Relaxed surfaces of Zr4SiC3 (P63/mmc)

Miller indices refer to the conventional cell with roughly a = 3.4 Å, c = 24.3 Å. A slab's termination, or an adsorbate's site, needn't be the most stable one. Unless it was free, the lattice is the bulk crystal's, which may come from another functional.

A (10-10) slab (24 C, 8 Si and 32 Zr atoms), relaxed in r2SCAN:
64
Lattice="3.3477 0 0 0 24.2071 0 0 0 31.4287" pbc="T T F"
Si 0 18.155 8.336
Zr 1.674 15.912 8.578
Zr 1.674 20.398 8.578
C 0 14.793 9.472
C 0 21.518 9.472
Si 1.674 18.155 10.147
Zr 1.674 13.49 10.601
Zr 1.674 22.82 10.601
C 0 12.163 11.426
Zr 0 16.159 11.393
Zr 0 20.151 11.393
C 0 24.148 11.426
Zr 1.674 1.22 12.419
Zr 1.674 10.884 12.419
C 1.674 14.927 12.379
C 1.674 21.384 12.379
C 0 2.695 13.262
C 0 9.408 13.262
Si 0 18.155 13.29
Zr 0 13.513 13.385
Zr 0 22.798 13.385
Zr 1.674 3.916 14.129
Zr 1.674 8.188 14.129
C 1.674 12.135 14.276
C 1.674 24.176 14.276
Zr 1.674 16.157 14.362
Zr 1.674 20.154 14.362
Si 0 6.052 14.946
Zr 0 1.325 15.219
Zr 0 10.778 15.219
C 0 14.918 15.303
C 0 21.393 15.303
C 1.674 2.814 16.126
C 1.674 9.289 16.126
Zr 1.674 13.429 16.209
Zr 1.674 22.882 16.209
Si 1.674 18.155 16.483
Zr 0 4.053 17.067
Zr 0 8.05 17.067
C 0 0.031 17.153
C 0 12.072 17.153
Zr 0 16.019 17.299
Zr 0 20.292 17.299
Zr 1.674 1.409 18.044
Zr 1.674 10.694 18.044
Si 1.674 6.052 18.138
C 1.674 14.799 18.167
C 1.674 21.512 18.167
C 0 2.823 19.049
C 0 9.28 19.049
Zr 0 13.323 19.01
Zr 0 22.987 19.01
C 1.674 0.059 20.002
Zr 1.674 4.056 20.035
Zr 1.674 8.048 20.035
C 1.674 12.044 20.002
Zr 0 1.387 20.828
Zr 0 10.717 20.828
Si 0 6.052 21.282
C 1.674 2.689 21.957
C 1.674 9.414 21.957
Zr 0 3.809 22.851
Zr 0 8.295 22.851
Si 1.674 6.052 23.093

A (10-12) slab (24 C, 8 Si and 32 Zr atoms), relaxed in r2SCAN with the first 40 atoms held:
64
Lattice="3.3477 0 0 0 24.8919 0 0 0 30.9439" pbc="T T F"
Zr 1.674 8.912 11.875
Zr 0 14.275 12.166
C 0 7.279 12.478
Zr 0 23.923 12.49
C 1.674 12.885 12.827
Zr 1.674 21.133 12.815
Zr 1.674 5.89 13.139
Zr 0 18.335 13.139
Zr 0 11.252 13.43
Si 0 3.634 13.592
C 1.674 0.214 13.767
C 1.674 9.745 14.062
C 0 22.191 14.062
C 1.674 19.275 14.358
Si 0 15.855 14.532
Zr 0 8.237 14.695
Zr 0 1.154 14.986
Zr 1.674 13.6 14.986
C 1.674 6.604 15.297
Zr 1.674 23.248 15.309
C 0 12.21 15.646
Zr 0 20.458 15.635
Zr 0 5.214 15.958
Zr 1.674 17.66 15.958
Zr 1.674 10.577 16.249
Si 1.674 2.959 16.412
C 0 24.431 16.586
C 0 9.069 16.882
C 1.674 21.515 16.882
C 0 18.6 17.177
Si 1.674 15.18 17.352
Zr 1.674 7.562 17.514
Zr 1.674 0.478 17.805
Zr 0 12.924 17.805
C 0 5.929 18.117
Zr 0 22.573 18.129
C 1.674 11.534 18.466
Zr 1.674 19.782 18.454
Zr 1.674 4.539 18.778
Zr 0 9.902 19.069
Zr 0 19.72 7.655
Si 0 17.224 8.553
C 1.674 20.612 8.687
Zr 1.674 15.058 9.452
C 0 13.659 9.99
Zr 0 21.712 10.121
Zr 1.674 18.888 10.322
Zr 1.674 11.973 10.711
C 0 10.445 11.196
C 1.674 22.861 11.218
C 0 19.944 11.515
Si 1.674 16.516 11.805
Si 0 2.298 19.139
C 1.674 23.762 19.429
C 1.674 8.369 19.748
C 0 20.845 19.726
Zr 0 6.841 20.233
Zr 0 24.818 20.622
Zr 1.674 21.994 20.823
C 1.674 5.155 20.954
Zr 0 3.756 21.492
C 0 23.094 22.257
Si 1.674 1.59 22.391
Zr 1.674 23.986 23.289

A (20-23) slab (48 C, 16 Si and 64 Zr atoms), relaxed in r2SCAN with the first 80 atoms held:
128
Lattice="3.3477 0 0 1.6738 49.1893 0 0 0 30.5629" pbc="T T F"
C 3.348 10.888 11.768
Zr 1.674 27.215 11.755
C 3.348 32.674 11.754
C 1.674 38.291 11.781
Zr 3.348 43.75 11.78
Si 1.674 17.015 11.887
C 3.348 1.356 12.019
Zr 3.348 24.44 12.239
Zr 1.674 9.419 12.486
Zr 3.348 14.789 12.469
Zr 1.674 31.324 12.494
Zr 3.348 36.695 12.477
C 3.348 47.651 12.481
Zr 1.674 21.673 12.724
C 1.674 44.758 12.943
Si 3.348 29.099 13.076
Zr 1.674 2.364 13.182
C 3.348 7.823 13.181
C 1.674 13.44 13.208
Zr 3.348 18.899 13.207
C 1.674 35.226 13.195
Si 3.348 41.353 13.313
C 1.674 25.694 13.446
Zr 1.674 48.779 13.666
Zr 1.674 6.473 13.92
Zr 3.348 11.844 13.903
C 3.348 22.8 13.908
Zr 3.348 33.757 13.913
Zr 1.674 39.128 13.895
Zr 3.348 46.012 14.15
C 1.674 19.907 14.37
Si 3.348 4.248 14.502
C 1.674 10.375 14.621
Zr 3.348 26.702 14.609
C 1.674 32.161 14.608
C 3.348 37.778 14.635
Zr 1.674 43.237 14.634
Si 3.348 16.502 14.74
C 1.674 0.843 14.873
Zr 1.674 23.928 15.092
Zr 3.348 8.906 15.339
Zr 1.674 14.277 15.322
Zr 3.348 30.812 15.347
Zr 1.674 36.182 15.33
C 1.674 47.139 15.335
Zr 3.348 21.161 15.577
C 3.348 44.245 15.797
Si 1.674 28.586 15.929
Zr 3.348 1.851 16.036
C 1.674 7.31 16.034
C 3.348 34.713 16.048
C 3.348 12.927 16.062
Zr 1.674 18.386 16.061
Si 1.674 40.841 16.167
C 3.348 25.182 16.299
Zr 3.348 48.266 16.519
Zr 3.348 38.615 16.749
Zr 3.348 5.961 16.774
Zr 1.674 11.331 16.757
C 1.674 22.288 16.761
Zr 1.674 33.244 16.766
Zr 1.674 45.499 17.004
C 3.348 19.394 17.223
Si 1.674 3.735 17.356
C 3.348 9.862 17.475
Zr 1.674 26.189 17.462
C 3.348 31.649 17.461
C 1.674 37.265 17.488
Zr 3.348 42.725 17.487
Si 1.674 15.99 17.594
C 3.348 0.331 17.726
Zr 3.348 23.415 17.946
Zr 1.674 8.393 18.193
Zr 3.348 13.764 18.176
Zr 1.674 30.299 18.201
Zr 3.348 35.67 18.184
C 3.348 46.626 18.188
Zr 1.674 20.648 18.431
C 1.674 43.732 18.65
Si 3.348 28.073 18.783
Zr 3.348 19.923 7.626
Zr 1.674 39.986 8.284
Si 3.348 42.225 8.464
C 1.674 20.857 8.602
Si 3.348 17.491 8.675
C 3.348 38.689 8.915
Zr 1.674 44.399 9.06
Zr 1.674 15.375 9.696
Zr 1.674 37.186 9.772
Zr 3.348 22.085 9.989
C 3.348 45.379 10.107
C 3.348 14.009 10.332
Zr 1.674 19.282 10.341
Si 1.674 41.921 10.263
C 3.348 35.713 10.362
C 1.674 23.154 11.025
C 3.348 26.258 10.953
Zr 3.348 39.694 11.047
Zr 1.674 34.263 11.146
Zr 1.674 12.4 11.157
Zr 1.674 46.531 11.425
C 3.348 20.377 11.482
Zr 1.674 1.366 18.922
C 3.348 6.813 18.917
C 1.674 12.421 18.886
C 1.674 34.245 18.915
C 1.674 24.589 19.166
Zr 1.674 47.783 19.329
Zr 3.348 10.83 19.512
Zr 3.348 32.756 19.49
Zr 1.674 5.409 19.651
C 3.348 21.769 19.664
Zr 3.348 44.992 19.732
C 1.674 9.396 20.306
Zr 3.348 25.659 20.285
C 1.674 31.286 20.328
Si 3.348 3.181 20.452
Zr 1.674 22.9 20.633
Si 1.674 27.817 20.6
C 3.348 48.93 20.594
Zr 3.348 7.928 20.909
Zr 3.348 29.944 20.918
C 1.674 46.105 21.029
Zr 3.348 0.762 21.758
C 1.674 6.441 21.765
Zr 3.348 47.184 22.012
Si 1.674 2.941 22.263
Zr 3.348 5.138 22.412
